Relaxed structures from a DFT study of these cases:
- tricarbonyl(2,3-dimethylbutadiene)ruthenium adsorbed on a full inhibitor layer of butylphosphonic acid (bound by BuPO3H2 → PC4H10O3* + ½ H2; 5.6 per nm²) on bare TiN(100)
- the reaction [C4H10O3P]* + Ru(dmbd)(CO)3 → [C4H10O3P]Ru(dmbd)(CO)2* + CO (Ru(dmbd)(CO)3 = tricarbonyl(2,3-dimethylbutadiene)ruthenium) at a full inhibitor layer of butylphosphonic acid (bound by BuPO3H2 → PC4H10O3* + ½ H2; 5.6 per nm²) on bare TiN(100)
- the reaction Ru(dmbd)(CO)3 → Ru(CO)3* + dmbd* (Ru(dmbd)(CO)3 = tricarbonyl(2,3-dimethylbutadiene)ruthenium) at a full inhibitor layer of butylphosphonic acid (bound by BuPO3H2 → PC4H10O3* + ½ H2; 5.6 per nm²) on bare TiN(100)
- the reaction Ru(dmbd)(CO)3 → Ru(dmbd)(CO)2* + CO* (Ru(dmbd)(CO)3 = tricarbonyl(2,3-dimethylbutadiene)ruthenium) at a full inhibitor layer of butylphosphonic acid (bound by BuPO3H2 → PC4H10O3* + ½ H2; 5.6 per nm²) on bare TiN(100)
- tricarbonyl(2,3-dimethylbutadiene)ruthenium adsorbed on a full inhibitor layer of butylphosphonic acid (bound by BuPO3H2 → PC4H10O3* + ½ H2; 5.6 per nm²), less one molecule per cell, on bare TiN(100)
- the reaction Ru(dmbd)(CO)3 → Ru(dmbd)(CO)2* + CO* (Ru(dmbd)(CO)3 = tricarbonyl(2,3-dimethylbutadiene)ruthenium) at a full inhibitor layer of butylphosphonic acid (bound by BuPO3H2 → PC4H10O3* + ½ H2; 5.6 per nm²), less one molecule per cell, on bare TiN(100)
- the reaction Ru(dmbd)(CO)3 → Ru(CO)3* + dmbd* (Ru(dmbd)(CO)3 = tricarbonyl(2,3-dimethylbutadiene)ruthenium) at a full inhibitor layer of butylphosphonic acid (bound by BuPO3H2 → PC4H10O3* + ½ H2; 5.6 per nm²), less one molecule per cell, on bare TiN(100)

They can include metastable forms and reference structures, such as a clean host or a free molecule. Learned potentials proposed many of the starting structures, and made any amorphous part.

A slab (C49H110N80O33P10RuTi80), relaxed in r2SCAN+rVV10 with the first 80 atoms held:
363
Lattice="13.3585 0 0 0 13.3585 0 0 0 35" pbc="T T F"
N 0 0 6
N 6.679 0 6
Ti 4.676 0.668 6
Ti 11.355 0.668 6
N 2.672 1.336 6
N 9.351 1.336 6
Ti 0.668 2.004 6
Ti 7.347 2.004 6
N 5.343 2.672 6
N 12.023 2.672 6
Ti 3.34 3.34 6
Ti 10.019 3.34 6
N 1.336 4.008 6
N 8.015 4.008 6
Ti 6.011 4.676 6
Ti 12.691 4.676 6
N 4.008 5.343 6
N 10.687 5.343 6
Ti 2.004 6.011 6
Ti 8.683 6.011 6
N 0 6.679 6
N 6.679 6.679 6
Ti 4.676 7.347 6
Ti 11.355 7.347 6
N 2.672 8.015 6
N 9.351 8.015 6
Ti 0.668 8.683 6
Ti 7.347 8.683 6
N 5.343 9.351 6
N 12.023 9.351 6
Ti 3.34 10.019 6
Ti 10.019 10.019 6
N 1.336 10.687 6
N 8.015 10.687 6
Ti 6.011 11.355 6
Ti 12.691 11.355 6
N 4.008 12.023 6
N 10.687 12.023 6
Ti 2.004 12.691 6
Ti 8.683 12.691 6
Ti 0 0 8.112
Ti 6.679 0 8.112
N 4.676 0.668 8.112
N 11.355 0.668 8.112
Ti 2.672 1.336 8.112
Ti 9.351 1.336 8.112
N 0.668 2.004 8.112
N 7.347 2.004 8.112
Ti 5.343 2.672 8.112
Ti 12.023 2.672 8.112
N 3.34 3.34 8.112
N 10.019 3.34 8.112
Ti 1.336 4.008 8.112
Ti 8.015 4.008 8.112
N 6.011 4.676 8.112
N 12.691 4.676 8.112
Ti 4.008 5.343 8.112
Ti 10.687 5.343 8.112
N 2.004 6.011 8.112
N 8.683 6.011 8.112
Ti 0 6.679 8.112
Ti 6.679 6.679 8.112
N 4.676 7.347 8.112
N 11.355 7.347 8.112
Ti 2.672 8.015 8.112
Ti 9.351 8.015 8.112
N 0.668 8.683 8.112
N 7.347 8.683 8.112
Ti 5.343 9.351 8.112
Ti 12.023 9.351 8.112
N 3.34 10.019 8.112
N 10.019 10.019 8.112
Ti 1.336 10.687 8.112
Ti 8.015 10.687 8.112
N 6.011 11.355 8.112
N 12.691 11.355 8.112
Ti 4.008 12.023 8.112
Ti 10.687 12.023 8.112
N 2.004 12.691 8.112
N 8.683 12.691 8.112
Ti 4.675 0.671 10.228
Ti 11.356 0.665 10.222
Ti 0.667 2.007 10.228
Ti 7.349 2.001 10.222
Ti 3.341 3.337 10.222
Ti 10.018 3.343 10.229
Ti 6.011 4.679 10.228
Ti 12.692 4.673 10.222
Ti 2.003 6.015 10.228
Ti 8.685 6.009 10.222
Ti 4.677 7.344 10.221
Ti 11.354 7.351 10.228
Ti 0.669 8.681 10.222
Ti 7.347 8.687 10.228
Ti 3.339 10.023 10.228
Ti 10.021 10.017 10.222
Ti 6.013 11.353 10.221
Ti 12.69 11.358 10.228
Ti 2.005 12.688 10.222
Ti 8.683 12.694 10.229
N 0.002 0.001 10.256
N 6.679 0 10.256
N 2.671 1.335 10.255
N 9.353 1.337 10.256
N 5.345 2.673 10.256
N 12.022 2.671 10.256
N 1.338 4.009 10.256
N 8.015 4.007 10.255
N 4.007 5.343 10.255
N 10.689 5.345 10.256
N -0.001 6.679 10.255
N 6.681 6.681 10.256
N 2.674 8.017 10.255
N 9.351 8.015 10.255
N 5.343 9.351 10.254
N 12.025 9.353 10.256
N 1.335 10.687 10.255
N 8.017 10.688 10.256
N 4.01 12.024 10.256
N 10.686 12.022 10.256
N 4.669 0.684 12.305
N 11.361 0.652 12.285
N 0.661 2.02 12.305
N 7.353 1.987 12.284
N 3.346 3.323 12.284
N 10.012 3.356 12.305
N 6.005 4.692 12.304
N 12.697 4.659 12.284
N 1.997 6.028 12.304
N 8.689 5.995 12.284
N 4.682 7.331 12.283
N 11.348 7.364 12.304
N 0.674 8.667 12.284
N 7.341 8.7 12.303
N 3.333 10.036 12.303
N 10.025 10.003 12.284
N 6.018 11.339 12.283
N 12.684 11.371 12.305
N 2.01 12.674 12.284
N 8.676 12.707 12.305
Ti -0.001 0.003 12.36
Ti 6.684 0 12.377
Ti 2.677 1.336 12.376
Ti 9.35 1.338 12.36
Ti 5.343 2.674 12.359
Ti 12.028 2.672 12.376
Ti 1.335 4.01 12.359
Ti 8.02 4.008 12.376
Ti 4.013 5.344 12.374
Ti 10.687 5.346 12.36
Ti 0.005 6.68 12.376
Ti 6.679 6.682 12.359
Ti 2.671 8.018 12.358
Ti 9.356 8.016 12.375
Ti 5.35 9.352 12.371
Ti 12.022 9.354 12.36
Ti 1.341 10.688 12.376
Ti 8.015 10.69 12.361
Ti 4.007 12.026 12.36
Ti 10.692 12.023 12.377
O 5.17 9.228 14.345
O 0.2 0.099 14.444
O 2.494 1.207 14.352
O 9.551 1.435 14.446
O 11.845 2.544 14.353
O 5.543 2.768 14.444
O 7.838 3.876 14.352
O 1.536 4.106 14.444
O 3.831 5.214 14.35
O 10.888 5.443 14.445
O 13.182 6.551 14.352
O 6.881 6.778 14.444
O 9.175 7.885 14.351
O 2.875 8.115 14.439
O 12.223 9.449 14.445
O 1.158 10.559 14.352
O 8.216 10.785 14.446
O 10.509 11.894 14.354
O 4.208 12.121 14.445
O 6.502 13.229 14.354
P 1.31 0.826 15.225
P 10.66 2.163 15.226
P 6.653 3.497 15.225
P 2.647 4.834 15.223
P 11.998 6.171 15.225
P 7.992 7.503 15.225
P 3.986 8.844 15.216
P 13.333 10.178 15.226
P 9.325 11.512 15.228
P 5.318 12.848 15.227
H 8.921 0.252 15.293
H 4.915 1.588 15.29
H 0.907 2.924 15.289
H 10.259 4.262 15.291
H 6.253 5.596 15.287
H 2.246 6.933 15.288
H 11.596 8.27 15.29
H 7.59 9.602 15.292
H 3.582 10.941 15.288
H 12.928 12.276 15.29
O 4.765 0.798 15.893
O 0.757 2.134 15.891
O 10.109 3.471 15.893
O 6.1 4.805 15.888
O 2.096 6.142 15.89
O 11.446 7.478 15.892
O 7.44 8.81 15.893
O 3.432 10.148 15.887
O 12.779 11.485 15.892
O 8.773 12.82 15.895
H 11.32 0.167 16.302
H 7.312 1.501 16.305
H 3.311 2.838 16.294
H 12.659 4.174 16.302
H 8.656 5.505 16.288
H 4.649 6.844 16.278
H 0.638 8.182 16.298
H 9.988 9.516 16.3
H 5.978 10.852 16.303
H 1.97 12.188 16.299
C 11.193 1.199 16.638
C 7.183 2.534 16.639
C 3.181 3.868 16.633
C 12.532 5.207 16.637
C 8.525 6.534 16.632
C 4.525 7.875 16.618
C 0.51 9.214 16.636
C 9.858 10.546 16.639
C 5.848 11.884 16.64
C 1.842 13.219 16.636
H 5.521 8.262 16.841
H 2.838 0.249 16.86
H 12.19 1.587 16.86
H 8.179 2.924 16.862
H 4.176 4.259 16.858
H 0.171 5.596 16.856
H 9.52 6.923 16.858
H 1.506 9.603 16.857
H 10.853 10.936 16.865
H 6.843 12.274 16.867
H 9.316 0.898 17.676
H 5.308 2.222 17.676
H 1.304 3.555 17.664
H 10.663 4.893 17.685
H 6.645 6.226 17.663
H 2.649 7.57 17.655
H 11.995 8.904 17.68
H 7.977 10.24 17.672
H 3.966 11.58 17.67
H 13.323 12.912 17.671
C 10.32 1.265 17.891
C 6.307 2.602 17.891
C 2.305 3.927 17.884
C 11.663 5.273 17.893
C 7.65 6.585 17.885
C 3.652 7.939 17.869
C 12.998 9.274 17.893
C 8.981 10.604 17.892
C 4.969 11.945 17.891
C 0.966 13.282 17.888
H 0.861 0.966 18.209
H 10.219 2.307 18.214
H 6.194 3.646 18.202
H 2.197 4.968 18.208
H 11.552 6.317 18.207
H 7.553 7.623 18.223
H 3.549 8.981 18.192
H 12.895 10.315 18.218
H 8.881 11.644 18.221
H 4.867 12.986 18.216
H 8.415 4.721 18.625
H 4.429 6.092 18.643
H 0.422 7.424 18.65
H 9.748 8.747 18.648
H 7.087 0.765 18.685
H 3.094 2.082 18.651
H 12.451 3.437 18.678
H 5.732 10.09 18.66
H 1.739 11.434 18.661
H 11.086 12.771 18.661
C 10.922 0.437 19.02
C 6.915 1.793 19.031
C 2.908 3.1 19.014
C 12.282 4.464 19.027
C 8.248 5.738 19.003
C 4.257 7.116 18.998
C 0.252 8.445 19.017
C 9.579 9.767 19.018
C 5.566 11.113 19.022
C 1.569 12.457 19.02
H 11.915 0.83 19.264
H 7.904 2.197 19.271
H 3.889 3.51 19.276
H 13.273 4.869 19.257
H 9.238 6.13 19.26
H 5.244 7.518 19.252
H 1.241 8.846 19.261
H 10.569 10.161 19.272
H 6.557 11.506 19.273
H 2.559 12.855 19.267
H 1.063 2.578 20.034
H 6.396 5.265 20.033
H 2.416 6.625 20.036
H 5.076 1.323 20.085
H 10.452 3.999 20.098
H 11.768 7.979 20.067
H 7.728 9.288 20.05
H 3.718 10.641 20.064
H 13.082 11.988 20.06
H 9.08 13.332 20.07
C 3.385 7.091 20.241
C 10.063 0.405 20.276
C 6.053 1.769 20.285
C 2.027 3.044 20.254
C 11.434 4.438 20.291
C 7.381 5.686 20.253
C 12.756 8.399 20.275
C 8.709 9.718 20.265
C 4.699 11.076 20.273
C 0.705 12.42 20.272
H 1.822 4.048 20.635
H 3.19 8.103 20.602
H 0.541 0.068 20.668
H 9.904 1.412 20.67
H 5.882 2.781 20.665
H 11.273 5.448 20.678
H 7.227 6.684 20.668
H 12.612 9.399 20.692
H 8.546 10.72 20.672
H 4.534 12.081 20.669
H 7.843 5.069 21.028
H 13.227 7.786 21.047
H 9.171 9.114 21.049
H 6.528 1.191 21.081
H 2.501 2.471 21.055
H 11.915 3.852 21.078
H 3.865 6.54 21.051
H 5.17 10.481 21.059
H 1.17 11.822 21.058
H 10.532 13.167 21.062
H 3.628 4.736 22.261
H 1.744 5.694 22.256
O 6.068 8.219 22.437
O 1.837 9.558 22.582
H 5.248 4.908 22.954
C 5.164 8.076 23.13
C 4.205 4.686 23.182
C 2.541 8.915 23.22
C 1.324 5.706 23.26
H 0.502 6.421 23.28
H 4.165 3.652 23.54
H 0.902 4.715 23.458
C 3.688 5.593 24.258
C 2.338 6.048 24.311
Ru 3.677 7.818 24.298
H 5.615 5.854 25.173
C 4.56 6.072 25.299
C 2.003 6.914 25.409
H 1.025 7.379 25.374
C 4.139 9.09 25.648
H 4.231 6.057 26.331
H 2.343 6.675 26.41
O 4.399 9.811 26.498

A slab (C49H110N80O33P10RuTi80), relaxed in r2SCAN+rVV10 with the first 80 atoms held:
363
Lattice="13.3585 0 0 0 13.3585 0 0 0 35" pbc="T T F"
N 0 0 6
N 6.679 0 6
Ti 4.676 0.668 6
Ti 11.355 0.668 6
N 2.672 1.336 6
N 9.351 1.336 6
Ti 0.668 2.004 6
Ti 7.347 2.004 6
N 5.343 2.672 6
N 12.023 2.672 6
Ti 3.34 3.34 6
Ti 10.019 3.34 6
N 1.336 4.008 6
N 8.015 4.008 6
Ti 6.011 4.676 6
Ti 12.691 4.676 6
N 4.008 5.343 6
N 10.687 5.343 6
Ti 2.004 6.011 6
Ti 8.683 6.011 6
N 0 6.679 6
N 6.679 6.679 6
Ti 4.676 7.347 6
Ti 11.355 7.347 6
N 2.672 8.015 6
N 9.351 8.015 6
Ti 0.668 8.683 6
Ti 7.347 8.683 6
N 5.343 9.351 6
N 12.023 9.351 6
Ti 3.34 10.019 6
Ti 10.019 10.019 6
N 1.336 10.687 6
N 8.015 10.687 6
Ti 6.011 11.355 6
Ti 12.691 11.355 6
N 4.008 12.023 6
N 10.687 12.023 6
Ti 2.004 12.691 6
Ti 8.683 12.691 6
Ti 0 0 8.112
Ti 6.679 0 8.112
N 4.676 0.668 8.112
N 11.355 0.668 8.112
Ti 2.672 1.336 8.112
Ti 9.351 1.336 8.112
N 0.668 2.004 8.112
N 7.347 2.004 8.112
Ti 5.343 2.672 8.112
Ti 12.023 2.672 8.112
N 3.34 3.34 8.112
N 10.019 3.34 8.112
Ti 1.336 4.008 8.112
Ti 8.015 4.008 8.112
N 6.011 4.676 8.112
N 12.691 4.676 8.112
Ti 4.008 5.343 8.112
Ti 10.687 5.343 8.112
N 2.004 6.011 8.112
N 8.683 6.011 8.112
Ti 0 6.679 8.112
Ti 6.679 6.679 8.112
N 4.676 7.347 8.112
N 11.355 7.347 8.112
Ti 2.672 8.015 8.112
Ti 9.351 8.015 8.112
N 0.668 8.683 8.112
N 7.347 8.683 8.112
Ti 5.343 9.351 8.112
Ti 12.023 9.351 8.112
N 3.34 10.019 8.112
N 10.019 10.019 8.112
Ti 1.336 10.687 8.112
Ti 8.015 10.687 8.112
N 6.011 11.355 8.112
N 12.691 11.355 8.112
Ti 4.008 12.023 8.112
Ti 10.687 12.023 8.112
N 2.004 12.691 8.112
N 8.683 12.691 8.112
Ti 4.675 0.671 10.228
Ti 11.356 0.665 10.222
Ti 0.667 2.007 10.228
Ti 7.349 2.001 10.221
Ti 3.341 3.337 10.222
Ti 10.019 3.343 10.228
Ti 6.011 4.679 10.228
Ti 12.693 4.673 10.222
Ti 2.003 6.014 10.228
Ti 8.685 6.008 10.221
Ti 4.677 7.344 10.222
Ti 11.355 7.35 10.228
Ti 0.67 8.68 10.222
Ti 7.346 8.686 10.228
Ti 3.339 10.022 10.228
Ti 10.021 10.016 10.222
Ti 6.013 11.352 10.222
Ti 12.69 11.358 10.228
Ti 2.005 12.688 10.222
Ti 8.683 12.694 10.228
N 0.002 0.001 10.256
N 6.679 -0.001 10.255
N 2.671 1.335 10.255
N 9.353 1.337 10.256
N 5.345 2.673 10.255
N 12.022 2.671 10.255
N 1.338 4.009 10.257
N 8.015 4.007 10.255
N 4.007 5.343 10.256
N 10.689 5.345 10.256
N 0 6.679 10.255
N 6.681 6.681 10.256
N 2.674 8.016 10.256
N 9.351 8.014 10.254
N 5.343 9.35 10.255
N 12.025 9.352 10.256
N 1.335 10.686 10.256
N 8.017 10.688 10.256
N 4.009 12.024 10.256
N 10.686 12.022 10.255
N 4.669 0.684 12.304
N 11.361 0.651 12.284
N 0.661 2.02 12.305
N 7.354 1.986 12.283
N 3.346 3.323 12.284
N 10.012 3.356 12.304
N 6.005 4.692 12.303
N 12.697 4.659 12.284
N 1.997 6.028 12.305
N 8.69 5.994 12.283
N 4.682 7.33 12.284
N 11.348 7.363 12.304
N 0.674 8.666 12.284
N 7.34 8.699 12.304
N 3.333 10.035 12.304
N 10.025 10.002 12.284
N 6.018 11.338 12.283
N 12.684 11.371 12.305
N 2.01 12.674 12.284
N 8.676 12.707 12.304
Ti -0.001 0.002 12.361
Ti 6.685 0 12.375
Ti 2.677 1.336 12.376
Ti 9.351 1.338 12.359
Ti 5.342 2.674 12.358
Ti 12.028 2.672 12.376
Ti 1.336 4.01 12.361
Ti 8.021 4.008 12.374
Ti 4.013 5.344 12.377
Ti 10.686 5.346 12.359
Ti 0.005 6.679 12.376
Ti 6.679 6.681 12.359
Ti 2.671 8.017 12.36
Ti 9.357 8.016 12.373
Ti 5.349 9.351 12.376
Ti 12.022 9.353 12.36
Ti 1.341 10.687 12.377
Ti 8.014 10.689 12.36
Ti 4.007 12.025 12.359
Ti 10.692 12.022 12.376
O 7.838 3.875 14.349
O 9.176 7.889 14.348
O 0.2 0.1 14.446
O 2.494 1.207 14.352
O 9.553 1.432 14.445
O 11.847 2.541 14.352
O 5.542 2.768 14.439
O 1.54 4.107 14.448
O 3.832 5.215 14.354
O 10.888 5.441 14.445
O 13.183 6.549 14.353
O 6.882 6.776 14.442
O 2.872 8.113 14.445
O 5.165 9.222 14.352
O 12.222 9.448 14.447
O 1.156 10.557 14.353
O 8.215 10.784 14.446
O 10.509 11.892 14.353
O 4.208 12.12 14.441
O 6.503 13.228 14.351
P 1.31 0.827 15.226
P 10.663 2.16 15.225
P 6.654 3.491 15.22
P 2.65 4.834 15.229
P 11.999 6.168 15.225
P 7.993 7.503 15.219
P 3.979 8.844 15.225
P 13.331 10.177 15.227
P 9.325 11.511 15.226
P 5.318 12.846 15.222
H 8.924 0.251 15.292
H 4.911 1.586 15.284
H 0.912 2.927 15.292
H 10.261 4.258 15.288
H 6.251 5.589 15.29
H 2.245 6.932 15.293
H 11.596 8.266 15.292
H 7.587 9.6 15.292
H 3.576 10.943 15.285
H 12.93 12.276 15.292
O 4.763 0.795 15.886
O 0.76 2.135 15.893
O 10.11 3.468 15.89
O 6.104 4.798 15.891
O 2.097 6.141 15.896
O 11.446 7.474 15.893
O 7.439 8.807 15.892
O 3.425 10.153 15.887
O 12.779 11.484 15.893
O 8.774 12.819 15.894
H 11.324 0.164 16.302
H 7.319 1.49 16.275
H 3.311 2.838 16.304
H 12.662 4.17 16.294
H 8.657 5.503 16.274
H 4.639 6.852 16.31
H 0.638 8.181 16.301
H 9.989 9.515 16.296
H 5.975 10.85 16.298
H 1.971 12.189 16.3
C 11.196 1.196 16.637
C 7.188 2.518 16.623
C 3.186 3.87 16.64
C 12.532 5.201 16.634
C 8.528 6.531 16.622
C 4.512 7.886 16.641
C 0.506 9.212 16.639
C 9.857 10.545 16.637
C 5.849 11.882 16.634
C 1.843 13.221 16.637
H 8.184 2.907 16.848
H 2.839 0.251 16.86
H 12.193 1.586 16.859
H 4.183 4.258 16.858
H 0.169 5.59 16.86
H 9.522 6.917 16.856
H 5.508 8.276 16.861
H 1.5 9.604 16.865
H 10.852 10.935 16.864
H 6.846 12.27 16.857
H 6.627 6.254 17.621
H 9.322 0.885 17.675
H 5.317 2.188 17.663
H 1.317 3.56 17.689
H 10.654 4.89 17.668
H 2.638 7.582 17.684
H 11.984 8.902 17.67
H 7.974 10.241 17.665
H 3.973 11.577 17.671
H 13.324 12.918 17.674
C 10.322 1.262 17.89
C 6.317 2.564 17.878
C 2.319 3.935 17.899
C 11.657 5.257 17.887
C 7.639 6.58 17.863
C 3.64 7.958 17.895
C 12.987 9.269 17.891
C 8.979 10.599 17.888
C 4.974 11.949 17.887
C 0.97 13.284 17.89
H 0.87 0.967 18.215
H 10.212 2.306 18.204
H 6.205 3.602 18.209
H 2.213 4.978 18.217
H 11.555 6.297 18.217
H 7.565 7.613 18.221
H 3.533 9.003 18.208
H 12.884 10.31 18.218
H 8.883 11.637 18.224
H 4.868 12.992 18.204
H 7.114 0.716 18.625
H 12.424 3.4 18.646
H 8.351 4.682 18.571
H 9.744 8.735 18.628
H 3.101 2.092 18.675
H 4.413 6.117 18.677
H 0.399 7.415 18.651
H 5.746 10.104 18.669
H 1.738 11.43 18.655
H 11.098 12.781 18.678
C 10.931 0.45 19.027
C 6.934 1.733 18.997
C 2.933 3.117 19.03
C 12.26 4.422 19.011
C 8.187 5.691 18.972
C 4.253 7.145 19.029
C 0.228 8.436 19.018
C 9.574 9.751 19.008
C 5.578 11.13 19.022
C 1.573 12.454 19.017
H 7.921 2.141 19.242
H 11.922 0.85 19.266
H 3.924 3.518 19.27
H 13.252 4.814 19.261
H 9.174 6.058 19.276
H 5.247 7.543 19.26
H 1.217 8.833 19.272
H 10.562 10.143 19.269
H 6.568 11.529 19.267
H 2.565 12.847 19.262
H 6.274 5.255 19.9
H 5.097 1.244 20.045
H 10.409 3.966 20.047
H 7.719 9.263 20.031
H 1.095 2.655 20.088
H 2.418 6.698 20.101
H 11.738 7.957 20.053
H 3.732 10.669 20.065
H 13.089 11.987 20.066
H 9.093 13.343 20.086
C 7.265 5.623 20.178
C 10.073 0.427 20.284
C 6.079 1.676 20.253
C 2.079 3.087 20.289
C 11.396 4.385 20.263
C 3.407 7.123 20.294
C 12.72 8.389 20.268
C 8.701 9.688 20.253
C 4.714 11.102 20.275
C 0.714 12.417 20.273
H 7.133 6.612 20.625
H 0.556 0.065 20.672
H 9.905 1.438 20.666
H 5.914 2.674 20.664
H 1.924 4.095 20.684
H 11.247 5.392 20.664
H 3.264 8.132 20.69
H 12.556 9.392 20.673
H 8.538 10.684 20.675
H 4.55 12.111 20.663
H 6.553 1.067 21.027
H 11.855 3.778 21.048
H 7.653 4.958 20.951
H 9.163 9.071 21.027
H 2.554 2.497 21.075
H 3.88 6.523 21.074
H 13.188 7.787 21.051
H 5.18 10.51 21.064
H 1.183 11.818 21.056
H 10.549 13.204 21.078
H 9.396 6.149 22.127
H 9.1 4.065 22.238
O 4.782 4.163 22.449
O 6.193 8.402 22.473
H 7.971 2.9 22.951
C 5.451 4.829 23.102
C 9.635 6.54 23.116
C 6.312 7.458 23.114
H 9.53 7.625 23.09
C 8.775 3.606 23.169
H 10.688 6.318 23.318
H 9.617 3.026 23.56
C 8.351 4.601 24.206
Ru 6.554 5.917 24.219
C 8.774 5.961 24.2
H 7.017 3.233 25.192
H 8.477 7.846 25.193
C 7.463 4.218 25.273
C 8.281 6.783 25.273
C 5.27 6.327 25.575
H 7.683 4.515 26.292
H 8.293 6.408 26.289
O 4.542 6.56 26.427
